Relaxed structures: AlRe on amorphous HfO2

The learned potential PET-MAD made the oxide and the electrode by melting and quenching. DFT then relaxed the atoms toward forces of 0.1 eV/Å.

A periodic stack of oxide and electrode (Al39Hf42O84Re38), relaxed in r2SCAN:
203
Lattice="10.5 0 0 0 10.5 0 0 0 26.691" pbc="T T T"
O 6.508 9.455 0.099
Hf 5.969 3.766 0.234
Hf 6.835 6.97 0.246
Hf 2.133 3.901 0.422
O 0.023 3.908 0.507
Hf 7.98 0.55 0.625
O 9.98 1.232 0.613
O 7.685 5.067 0.602
Hf 10.396 8.002 0.555
Hf 4.825 10.331 0.817
O 5.998 1.54 1.011
O 1.29 9.461 1.003
O 1.444 6.977 1.444
O 4.104 8.58 1.431
O 9.015 9.371 1.351
O 1.961 2.003 1.496
Hf 10.016 2.639 2.121
O 5.954 3.921 2.223
O 9.559 6.979 2.246
O 8.148 1.934 2.303
O 6.945 7.031 2.31
O 1.858 4.416 2.365
Hf 2.49 8.473 2.532
O 6.787 9.958 2.639
O 4.393 0.529 2.804
O 9.391 4.394 2.935
Hf 0.565 5.78 3.008
Hf 8.296 8.451 3.043
Hf 6.148 2.003 3.054
Hf 7.507 5.082 3.122
Hf 2.643 1.628 3.401
O 1.894 10.21 3.47
O 0.579 2.021 3.661
O 4.198 2.768 4.026
O 1.705 7.216 3.958
O 10.007 8.823 4.22
O 4.014 8.443 4.272
Hf 5.639 9.634 4.264
O 6.916 3.425 4.404
Hf 0.228 0.192 4.688
O 8.921 0.892 4.753
O 4.962 5.811 4.799
O 7.282 8.612 4.817
O 6.154 0.93 4.908
O 7.918 5.857 4.872
O 0.093 5.693 5.086
Hf 5.026 3.963 5.413
O 1.907 1.388 5.586
Hf 0.543 7.647 5.604
Hf 4.214 7.233 5.927
Hf 7.726 1.668 6.088
O 3.131 4.178 6.317
O 0.722 9.726 6.396
O 9.28 3.1 6.529
Hf 1.351 3.237 6.47
Hf 8.967 5.184 6.472
O 5.448 8.793 6.518
O 2.315 7.57 6.557
O 6.117 2.812 6.717
O 9.326 7.427 6.795
Hf 7.563 8.574 6.953
O 8.047 10.476 7.196
Al 1.796 0.462 7.28
Al 3.694 4.541 8.111
Al 6.328 3.706 8.206
Al 2.295 8.28 8.243
Al 5.069 8.84 8.448
Al 9.43 2.789 8.526
Al 0.568 4.994 8.497
Al 5.942 6.23 8.464
Al 9.533 7.23 8.724
Re 1.642 2.474 8.928
Al 8.309 0.123 9.152
Re 3.318 0.022 9.268
Re 8.137 5.162 9.387
Re 3.698 6.765 9.667
Re 7.369 8.216 9.736
Al 4.165 2.322 9.871
Re 7.293 2.345 10.04
Re 0.376 0.629 10.184
Re 1.104 6.769 10.246
Re 5.828 0.139 10.28
Re 2.489 4.475 10.388
Re 5.375 4.418 10.528
Re 10.078 4.06 10.749
Re 9.719 8.905 10.85
Re 2.073 9.081 10.775
Re 4.719 8.505 11.299
Re 6.36 6.472 11.416
Re 9.14 6.425 11.544
Al 9.019 1.61 11.813
Al 3.494 0.726 11.872
Al 7.73 4.141 11.882
Re 1.168 2.337 11.98
Al 3.668 6.101 12.135
Al 5.992 2.056 12.23
Al 7.213 8.999 12.178
Re 3.496 3.285 12.491
Re 1.307 5.183 12.642
Al 0.804 7.71 12.601
Al 0.721 10.34 12.647
Re 2.977 9.017 13.204
Al 5.632 4.636 13.282
Re 9.78 3.819 13.488
Re 5.358 10.2 13.532
Re 9.239 8.801 13.611
Re 7.756 6.358 13.73
Re 5.148 7.374 13.764
Re 7.729 0.532 13.971
Re 10.119 1.423 14.234
Re 2.579 0.747 14.387
Re 7.537 3.135 14.368
Al 1.607 3.16 14.432
Re 2.325 6.783 14.421
Al 10.229 6.3 14.486
Al 4.746 2.213 14.592
Re 3.692 4.831 14.929
Re 6.917 8.699 15.037
Al 0.941 9.083 15.146
Al 6.196 5.727 15.634
Al 4.175 9.223 15.64
Re 6.395 0.598 16.147
Re 9.162 10.014 16.145
Re 8.851 4.757 16.154
Al 1.06 4.951 16.286
Al 8.68 7.312 16.356
Al 0.973 1.112 16.457
Al 8.712 2.046 16.462
Re 2.932 3.101 16.567
Re 6.125 3.123 16.573
Al 3.778 6.964 16.642
Al 3.89 0.877 16.873
Al 4.448 4.757 17.676
Al 7.169 9.068 17.715
Al 7.242 5.085 17.911
Al 10.282 9.734 18.226
Al 9.825 3.855 18.283
Al 6.233 1.419 18.509
Al 1.79 2.864 18.747
O 6.998 5.451 19.578
O 0.686 9.442 19.739
O 0.426 6.085 19.8
O 9.072 3.762 20.113
O 6.343 1.746 20.243
O 2.337 2.109 20.403
Hf 6.954 7.388 20.372
O 3.969 10.295 20.36
Hf 7.026 3.635 20.625
O 5.004 7.343 20.623
O 8.947 8.123 20.729
Hf 2.143 0.038 20.775
Hf 0.23 4.49 20.939
Hf 0.339 7.643 20.954
O 6.897 9.408 20.958
O 5.215 4.239 21.452
O 2.525 5.162 21.531
O 2.244 8.385 21.611
Hf 5.409 0.085 21.704
Hf 3.517 3.259 21.755
Hf 3.632 6.849 21.857
O 7.352 6.139 21.975
Hf 8.588 9.655 22.144
O 9.759 0.778 22.224
O 0.038 6.005 22.418
O 7.404 3.32 22.567
O 0.915 3.352 22.574
O 1.946 0.312 22.741
O 4.422 1.706 22.666
O 10.355 8.554 22.832
O 7.119 0.448 22.945
O 4.992 9.29 23.116
Hf 6.423 5.052 23.29
O 4.728 6.177 23.45
Hf 0.355 1.636 23.595
O 2.376 6.884 23.647
O 3.237 3.719 23.675
O 7.955 8.486 23.676
Hf 1.608 5.021 23.811
Hf 1.692 8.962 23.905
Hf 9.397 7.052 24.162
Hf 7.34 1.999 24.283
O 9.349 2.701 24.443
O 7.889 5.471 24.584
Hf 6.418 9.512 24.61
O 5.788 3.445 24.686
O 0.692 0.036 24.888
Hf 3.982 2.154 24.865
O 10.448 5.313 24.877
O 5.585 0.901 25.025
O 0.394 7.946 25.24
O 8.08 0.309 25.31
Hf 3.929 6.845 25.253
O 5.812 7.684 25.289
O 3.123 8.641 25.258
O 1.738 2.466 25.4
O 2.511 5.352 25.735
Hf 9.048 4.238 25.862
O 8.693 7.31 26.173
O 3.407 0.603 26.316
O 7.677 2.725 26.279
O 4.016 3.219 26.643
O 5.231 5.704 26.616
Hf 1.368 0.685 26.664

A periodic stack of oxide and electrode (Al39Hf42O84Re38), relaxed in r2SCAN:
203
Lattice="10.5 0 0 0 10.5 0 0 0 26.5778" pbc="T T T"
Hf 8.737 5.434 0.012
O 9.963 0.119 0.188
O 3.668 3.776 0.198
Hf 3.274 1.732 0.253
O 1.904 6.018 0.421
O 8.769 3.428 0.53
Hf 6.792 2.898 0.681
Hf 5.903 10.308 0.767
O 1.743 8.619 0.923
Hf 6.242 7.011 0.996
O 4.386 6.133 1.125
O 4.605 8.713 1.06
O 7.415 8.866 1.131
O 5.126 1.702 1.417
O 10.212 5.407 1.382
Hf 0.13 3.412 1.632
O 2.436 0.771 1.772
O 7.794 6.082 1.928
Hf 0.455 10.055 1.88
Hf 0.962 6.923 2.021
O 9.939 8.214 1.977
O 5.901 4.127 2.183
Hf 3.917 4.491 2.303
O 0.011 1.594 2.377
O 1.989 3.495 2.503
O 7.506 2.339 2.775
O 5.99 10.233 2.846
O 8.982 10.271 3.025
O 2.696 7.666 3.077
O 5.975 7.664 3.112
Hf 8.126 8.491 3.221
Hf 4.301 8.99 3.243
Hf 7.481 4.506 3.439
O 9.42 3.855 3.535
O 4.085 2.837 3.661
O 1.099 5.819 3.737
Hf 2.225 1.646 3.777
Hf 5.759 1.564 3.78
O 1.201 10.21 3.856
Hf 9.157 1.499 4.044
O 4.375 5.497 3.965
O 3.933 0.314 4.233
O 7.618 6.168 4.587
O 9.684 8.021 4.558
O 0.529 2.346 4.75
Hf 2.71 6.663 4.931
O 7.306 1.052 5.039
Hf 0.439 4.367 5.026
O 6.433 3.704 5.052
O 4.241 8.209 5.067
O 7.332 8.688 5.208
Hf 5.838 7.011 5.304
Hf 4.314 3.799 5.614
Hf 0.538 9.362 5.59
O 9.57 0.301 5.683
O 2.325 4.713 5.656
O 2.839 2.192 5.801
O 1.38 7.587 5.983
Hf 8.796 7.035 6.119
O 9.814 5.374 6.225
O 4.345 5.944 6.334
Hf 4.094 0.632 6.535
O 2.227 10.063 6.48
Hf 7.796 10.302 6.635
Al 6.833 3.035 6.898
O 5.762 10.04 6.904
O 6.92 6.889 7.042
O 9.324 8.736 7.196
Al 2.453 2.676 7.572
Al 3.367 5.46 7.822
Al 2.481 9.375 8.16
Al 0.462 3.896 8.414
Re 4.754 3.245 8.528
Al 5.226 9.491 8.653
Re 8.686 2.733 8.775
Al 6.356 6.867 8.795
Al 9.51 8.829 9.05
Al 0.877 1.304 9.184
Re 3.586 1.08 9.431
Re 3.691 7.509 9.447
Al 6.417 1.354 9.5
Re 6.885 4.207 9.543
Al 9.327 5.077 9.821
Re 1.842 5.293 10.123
Re 4.527 5.268 10.085
Re 9.021 0.66 10.191
Re 1.213 9.425 10.349
Re 7.214 9.466 10.302
Al 0.165 7.067 10.675
Re 2.748 3.048 10.824
Re 8.066 7.12 10.764
Re 0.106 3.15 11.128
Re 3.814 9.527 11.092
Al 5.539 7.513 11.344
Re 5.332 2.809 11.418
Al 8.054 2.921 11.51
Re 1.248 0.939 11.818
Al 2.665 7.225 11.771
Re 6.501 5.141 12.04
Re 9.715 9.095 11.996
Re 6.732 0.653 12.139
Re 3.748 4.881 12.466
Re 9.096 5.301 12.512
Re 3.812 1.002 12.588
Re 1.195 5.204 12.681
Re 9.278 1.009 12.901
Al 2.005 9.293 13.192
Al 2.214 2.96 13.327
Al 7.801 7.542 13.304
Re 0.059 7.348 13.54
Al 4.818 9.132 13.699
Al 10.154 3.266 13.871
Al 5.261 6.434 13.941
Re 5.341 3.679 14.227
Re 1.229 0.92 14.376
Al 7.66 2.444 14.354
Re 2.793 7.077 14.407
Al 7.488 10.202 14.502
Re 5.426 1.192 14.564
Re 7.624 5.076 14.623
Al 10.016 9.653 14.612
Re 3.046 4.633 15.092
Al 0.533 5.418 15.214
Al 3.308 2.169 15.538
Re 3.145 10.147 15.513
Re 9.245 7.384 15.728
Re 6.738 7.783 15.657
Re 9.638 1.513 15.926
Al 1.268 8.184 16.149
Re 9.162 3.926 16.264
Re 5.088 5.687 16.392
Al 4.121 7.989 16.628
Re 5.75 9.835 16.569
Al 6.476 3.642 16.721
Al 7.257 1.305 16.875
Al 1.182 3.496 16.912
Al 8.618 9.588 16.887
Al 1.167 0.36 17.072
Al 2.588 5.994 17.244
Al 7.578 5.927 17.307
Al 3.864 3.632 17.667
Al 10.335 6.067 17.715
Al 3.795 0.767 17.891
O 2.025 0.64 18.693
Al 6.278 9.383 18.906
O 10.335 6.529 19.495
O 7.408 8.28 19.847
Hf 1.511 2.158 19.942
Hf 8.301 6.382 20.073
O 7.188 4.788 20.245
O 5.805 10.109 20.521
O 1.733 4.057 20.716
O 10.372 1.773 20.914
Hf 0.979 5.945 21.087
Hf 5 1.308 21.378
O 2.987 1.897 21.404
O 9.628 5.316 21.576
O 9.023 9.853 21.706
O 5.171 3.314 21.768
O 3.106 5.971 21.801
Hf 7.126 9.01 21.753
O 7.307 6.779 21.912
Hf 6.776 4.598 22.106
Hf 3.135 3.952 22.249
O 3.026 9.01 22.28
Hf 9.083 1.332 22.387
O 0.713 7.446 22.35
O 6.92 0.787 22.509
O 8.152 3.158 22.451
O 5.554 8.25 22.963
Hf 3.746 7.395 23.14
O 1.263 4.698 23.216
Hf 10.195 8.866 23.17
O 4.546 0.805 23.259
O 0.815 0.083 23.405
Hf 9.676 4.414 23.359
O 5.344 5.51 23.418
O 8.188 8.472 23.62
O 10.222 2.52 23.781
Hf 2.868 10.298 23.764
O 7.92 5.27 23.968
Hf 6.865 7.048 24.126
O 3.317 3.6 24.242
O 8.848 0.435 24.375
Hf 6.265 0.929 24.54
O 3.168 8.633 24.792
O 3.157 6.102 24.862
O 10.265 8.548 25.093
Hf 0.184 1.184 25.196
O 5.972 2.887 25.207
O 10.254 5.134 25.232
Hf 1.758 4.673 25.299
Hf 4.905 4.756 25.313
O 6.557 9.559 25.302
O 2.119 0.783 25.442
O 5.375 6.962 25.579
O 4.594 0.547 25.829
Hf 8.562 9.293 25.836
O 7.956 7.205 25.955
O 1.046 2.902 26.389
O 7.291 1.063 26.525
O 6.646 4.936 26.48
Hf 3.228 7.557 26.53

A periodic stack of oxide and electrode (Al39Hf42O84Re38), relaxed in r2SCAN:
203
Lattice="10.5 0 0 0 10.5 0 0 0 26.5739" pbc="T T T"
O 4.468 9.373 0.099
O 2.769 1.236 0.167
O 9.024 7.26 0.435
O 7.154 5.436 0.514
Hf 4.282 5.644 0.455
O 2.8 7.208 0.476
O 7.199 9.04 0.468
Hf 0.891 0.335 0.55
O 9.4 1.006 0.638
Hf 7.138 3.433 0.593
Hf 0.592 7.378 1.088
O 5.601 1.457 1.165
Hf 3.734 2.655 1.253
O 1.737 3.351 1.506
O 5.23 7.132 1.574
Hf 7.268 7.355 1.64
O 1.937 9.162 1.874
Hf 3.954 8.715 1.982
O 4.145 4.552 2.149
O 7.442 2.787 2.41
O 0.682 0.694 2.513
O 0.681 5.981 2.532
O 9.753 3.358 2.609
O 10.083 8.29 2.733
Hf 9.307 1.392 2.766
O 7.663 0.241 3
O 4.732 10.167 3.124
O 4.032 2.242 3.161
Hf 5.98 1.433 3.279
O 7.963 5.916 3.256
Hf 0.975 4.042 3.391
O 6.872 8.228 3.392
Hf 1.04 9.555 3.804
O 3.382 8.181 3.896
Hf 8.155 4.019 4.158
Hf 4.276 4.092 4.242
Hf 9.949 6.778 4.15
O 6.147 3.259 4.391
O 2.462 5.104 4.482
O 1.529 2.599 4.604
O 9.81 10.382 4.609
O 8.841 2.187 4.679
O 10.025 4.855 4.71
O 4.849 6.003 4.727
Hf 7.758 9.584 4.735
Hf 6.712 6.77 5.022
O 1.05 7.72 4.973
O 2.33 10.455 5.038
O 6.158 0.572 5.123
Hf 4.381 9.768 5.236
Hf 2.924 6.894 5.294
O 8.591 7.732 5.252
O 7.407 5.02 5.815
O 6.117 8.634 5.783
O 3.972 3.117 5.967
Hf 2.432 1.784 6.166
Hf 9.327 1.265 6.391
O 4.131 0.675 6.612
O 3.862 8.144 6.551
O 8.235 10.126 6.706
Hf 5.664 2.122 7.012
O 7.809 2.38 7.044
O 0.605 1.739 7.17
Al 6.534 5.283 7.463
Al 5.535 7.976 7.51
Al 7.618 10.12 8.419
Al 0.901 2.571 8.83
Al 7.889 2.639 8.88
Al 3.431 2.506 9.106
Al 0.654 5.217 9.281
Al 3.365 5.259 9.333
Re 5.7 3.932 9.492
Al 8.336 5.326 9.467
Re 5.771 1.123 9.635
Al 3.488 8.012 9.647
Al 9.875 7.587 9.687
Re 5.806 9.117 9.804
Al 9.647 0.757 9.855
Al 5.903 6.498 9.927
Al 1.205 9.456 10.091
Al 3.588 0.085 10.409
Re 9.676 3.319 10.685
Re 1.393 1.382 11.194
Re 1.987 3.96 11.341
Al 7.712 10.142 11.321
Re 7.035 2.303 11.444
Al 2.086 6.663 11.428
Re 7.931 7.424 11.373
Re 4.136 2.471 11.574
Re 9.95 5.626 11.686
Re 7.211 4.911 11.758
Al 4.544 5.009 11.835
Re 4.743 7.649 12.077
Al 0.012 8.268 12.314
Re 2.578 9.188 12.309
Re 9.503 1.192 12.439
Re 5.271 0.283 12.474
Re 6.63 8.737 13.218
Al 0.61 3.036 13.303
Re 5.696 3.144 13.55
Re 8.476 3.526 13.485
Re 0.97 5.773 13.669
Al 7.305 0.941 13.808
Re 3.239 1.292 13.756
Re 3.037 3.896 13.843
Al 6.237 6.102 13.785
Re 0.929 0.218 13.854
Re 3.428 6.531 13.916
Re 8.817 6.594 13.852
Re 9.007 9.425 14.093
Al 4.191 9.022 14.392
Al 1.395 8.194 14.627
Re 9.496 1.51 15.112
Re 10.055 4.458 15.28
Re 5.263 0.61 15.398
Re 6.721 8.297 15.589
Re 5.027 5.015 15.661
Re 1.298 2.359 15.82
Al 6.824 2.731 15.784
Re 7.769 5.543 16.006
Re 3.999 2.763 16.067
Re 2.189 5.054 16.095
Al 2.711 0.26 16.184
Re 7.864 0.041 16.35
Al 9.078 7.846 16.315
Al 3.735 7.184 16.401
Re 0.319 9.698 16.411
Re 4.916 9.336 17.139
Re 8.849 3.13 17.173
Al 1.026 7.143 17.157
Al 6.162 6.777 17.729
Al 10.219 1.147 17.783
Al 0.757 3.827 17.916
Al 6.47 4.186 17.979
Al 3.797 4.635 18.04
Al 9.365 5.603 18.033
Al 4.774 1.363 18.169
Al 2.58 9.171 18.235
Al 7.459 1.705 18.706
O 1.742 7.61 19.003
Hf 0.009 8.861 19.437
Al 5.546 8.8 19.469
O 8.492 9.048 19.648
O 1.682 10.128 19.568
O 3.873 1.634 19.815
O 3.425 5.312 19.759
Hf 1.372 5.843 19.958
O 7.702 1.426 20.54
Hf 5.265 5.653 20.513
O 1.127 2.473 20.763
Hf 2.312 0.933 20.94
Hf 5.62 1.748 20.947
O 10.492 7.182 20.925
O 4.926 7.747 20.881
O 5.948 10.052 20.872
O 6.045 3.812 21.03
Hf 8.152 10.015 21.236
O 9.364 4.39 21.345
O 10.193 9.926 21.481
O 1.624 5.032 21.908
O 2.442 9.304 21.94
O 7.14 5.972 21.964
Hf 4.402 9.29 22.103
O 4.09 0.826 22.205
Hf 0.305 3.395 22.296
Hf 9.088 6.88 22.339
Hf 7.699 3.944 22.391
O 7.767 8.441 22.404
O 4.474 5.677 22.617
O 6.498 2.196 22.857
O 1.455 1.135 22.958
Hf 0.786 9.501 23.179
O 9.146 2.575 23.329
Hf 2.728 5.169 23.622
Hf 6.034 6.645 23.631
O 9.158 5.34 23.669
O 10.038 7.971 23.818
O 4.956 8.503 23.82
O 3.627 3.159 23.867
O 2.293 7.044 24.104
O 1.128 3.911 24.16
O 6.668 4.596 24.19
Hf 5.512 2.86 24.422
O 9.978 10.413 24.446
Hf 2.677 1.388 24.55
O 2.333 9.831 24.712
O 7.629 7.22 24.808
O 4.726 1.017 24.948
O 7.62 10.4 24.932
Hf 9.053 1.585 25.085
Hf 3.434 8.167 25.249
O 4.792 6.466 25.273
Hf 8.829 8.856 25.424
O 0.712 1.86 25.617
Hf 8.765 5.654 25.619
O 7.071 2.089 25.675
O 2.788 4.636 25.995
O 9.042 3.648 26.154
Hf 0.943 3.903 26.235
Hf 6.056 0.113 26.264
O 0.239 5.768 26.255
O 5.15 3.688 26.494
O 0.179 9.06 26.493

A periodic stack of oxide and electrode (Al39Hf42O84Re38), relaxed in r2SCAN:
203
Lattice="10.5 0 0 0 10.5 0 0 0 26.8479" pbc="T T T"
Hf 8.145 9.238 0.106
Hf 8.003 4.416 0.177
Hf 5.393 6.653 0.413
O 1.618 0.126 0.506
O 9.513 7.797 0.633
O 4.122 0.047 0.797
O 6.513 8.407 0.93
O 1.748 5.361 1.011
O 6.796 0.636 1.169
O 9.776 4.943 1.22
O 1.473 7.902 1.204
O 2.064 2.82 1.275
O 7.02 5.722 1.391
O 3.976 8.068 1.452
O 10.157 2.112 1.581
O 4.608 2.535 1.643
O 9.235 10.046 1.755
O 4.356 5.649 1.883
O 7.711 3.284 1.956
Hf 2.592 0.894 2.208
Hf 0.576 3.907 2.339
Hf 8.358 1.347 2.43
Hf 2.722 6.753 2.435
Hf 5.617 9.666 2.369
Hf 10.312 8.415 2.489
Hf 4.431 3.944 2.998
O 1.331 9.953 2.992
Hf 7.87 5.229 3.248
O 8.798 7.088 3.286
O 2.437 4.545 3.449
O 0.835 6.598 3.388
O 3.981 10.417 3.389
O 7.157 0.083 3.561
O 9.477 4.021 3.821
O 1.721 1.865 3.874
O 5.955 4.827 3.95
O 5.622 8.408 3.882
O 3.063 7.475 4.302
O 9.41 1.194 4.37
O 4.31 2.677 4.543
O 9.964 9.087 4.46
Hf 0.763 0.137 4.803
Hf 4.257 9.127 5.143
Hf 1.714 6.101 5.211
O 7.66 5.957 5.285
Hf 9.078 7.416 5.33
Hf 2.474 3.134 5.426
Hf 7.645 0.171 5.53
O 7.5 2.22 5.624
O 0.795 4.263 5.642
O 5.637 0.128 5.736
Hf 9.622 2.926 5.667
O 3.431 5.097 5.786
Hf 5.637 5.777 5.941
O 2.291 9.81 5.924
Hf 5.541 2.331 6.215
O 0.245 6.937 6.21
O 0.699 1.726 6.316
O 8.238 8.859 6.439
O 4.797 7.635 6.482
O 3.446 2.394 6.928
O 5.806 4.141 6.874
Al 2.234 9.814 7.804
Al 0.014 1.15 8.072
Al 8.974 9.104 8.113
Al 5.093 8.098 8.22
Al 3.826 1.755 8.483
Al 8.744 3.039 8.539
Al 6.141 0.904 8.696
Al 7.067 6.474 8.916
Re 4.088 9.961 9.494
Re 8.397 0.494 9.561
Al 0.044 7.206 9.626
Al 0.878 3.866 9.707
Re 0.53 9.807 9.737
Al 2.516 7.963 10.001
Re 9.032 5.039 10.144
Al 6.54 3.835 10.184
Al 2.117 1.319 10.358
Re 8.329 8.204 10.369
Re 4.751 2.065 10.743
Re 10.023 1.988 10.794
Al 3.705 4.491 10.875
Re 5.201 7.806 10.93
Re 6.339 9.982 11.04
Re 1.492 5.798 11.165
Re 6.995 5.986 11.546
Re 7.438 1.775 11.672
Al 9.176 10.087 11.849
Al 3.347 9.974 11.92
Re 0.667 8.343 12.075
Re 8.457 3.92 12.331
Al 9.545 6.412 12.365
Re 3.123 7.251 12.45
Al 0.718 3.776 12.455
Re 1.075 0.586 12.629
Al 3.071 2.388 12.557
Al 5.727 3.821 12.8
Al 7.416 8.164 12.923
Al 5.33 1.144 13.064
Re 5.342 6.424 13.305
Re 9.57 1.765 13.416
Re 3.195 4.797 13.552
Al 4.917 9.078 13.796
Re 7.491 0.123 13.904
Re 1.997 8.829 14.121
Re 0.956 6.073 14.164
Re 7.62 5.569 14.317
Al 9.905 9.636 14.339
Re 3.177 0.561 14.46
Re 9.838 4.226 14.686
Re 1.542 2.604 14.77
Re 7.18 2.715 14.768
Re 4.311 2.821 14.893
Al 3.602 6.991 15.086
Re 6.558 8.039 15.418
Al 9.279 7.262 15.522
Re 5.675 0.53 15.621
Re 5.379 5.108 15.581
Al 9.424 1.55 15.971
Re 1.084 0.038 16.082
Al 2.506 4.893 16.189
Re 1.455 7.526 16.368
Re 3.777 9.236 16.385
Re 8.348 9.601 16.468
Re 8.168 3.928 16.735
Al 3.221 1.325 17.049
Re 0.794 3.059 17.095
Al 10.495 5.462 17.087
Al 5.448 3.05 17.22
Al 7.25 6.246 17.216
Al 4.658 6.954 17.392
Al 7.392 1.352 17.452
Al 6.085 9.342 17.646
Al 10.108 8.352 18.02
Re 2.091 9.455 18.126
Al 0.568 1.007 18.463
Al 2.907 3.479 18.491
Al 9.466 3.402 18.846
O 10.074 7.698 19.85
O 2.457 8.649 20.157
O 2.907 3.358 20.321
O 0.427 1.152 20.374
Hf 0.551 9.408 20.583
O 4.246 0.386 20.658
Hf 2.464 1.402 20.729
O 9.291 3.275 20.653
O 8.004 5.62 20.814
O 6.357 8.613 20.834
Hf 4.209 8.823 20.96
O 4.522 6.607 21.129
O 5.549 3.707 21.223
O 9.17 10.115 21.16
O 7.388 1.726 21.352
Hf 3.38 4.957 21.535
O 1.507 5.589 21.498
Hf 10.179 6.463 21.461
Hf 6.512 6.737 21.564
Hf 7.521 3.845 21.684
Hf 9.514 1.588 21.856
Hf 5.407 1.715 21.858
O 1.708 0.074 22.277
Hf 7.655 9.48 22.26
O 8.422 7.59 22.383
O 0.565 8.09 22.35
O 3.452 2.006 22.545
O 5.828 10.384 22.751
O 3.573 8.654 22.888
O 0.652 2.523 23.039
O 6.736 5.256 23.143
O 9.628 5.516 23.224
O 8.632 3.043 23.296
O 8.521 0.438 23.434
O 3.847 4.73 23.417
O 6.253 7.841 23.433
O 6.083 2.572 23.654
Hf 1.662 9.029 23.73
Hf 2.243 1.484 24.082
Hf 10.327 3.945 24.312
Hf 8.025 6.617 24.289
Hf 5.062 9.261 24.316
Hf 5.359 4.298 24.597
O 0.765 0.156 24.732
Hf 7.733 1.711 24.743
O 3.236 10.192 24.891
O 8.213 8.354 25.183
O 6.141 0.277 25.395
O 1.256 5.071 25.354
O 3.876 2.534 25.515
O 1.282 2.596 25.531
O 1.509 7.936 25.485
O 9.223 5.635 25.691
O 6.648 5.721 25.676
O 9.226 2.953 25.763
O 4.523 8.033 25.845
O 8.815 0.508 26.141
O 6.603 3.049 26.144
O 4.256 5.103 26.2
Hf 2.6 3.978 26.479
Hf 0.118 1.24 26.569
Hf 0.41 6.478 26.682
Hf 5.285 1.545 26.84
Hf 2.865 9.004 26.793
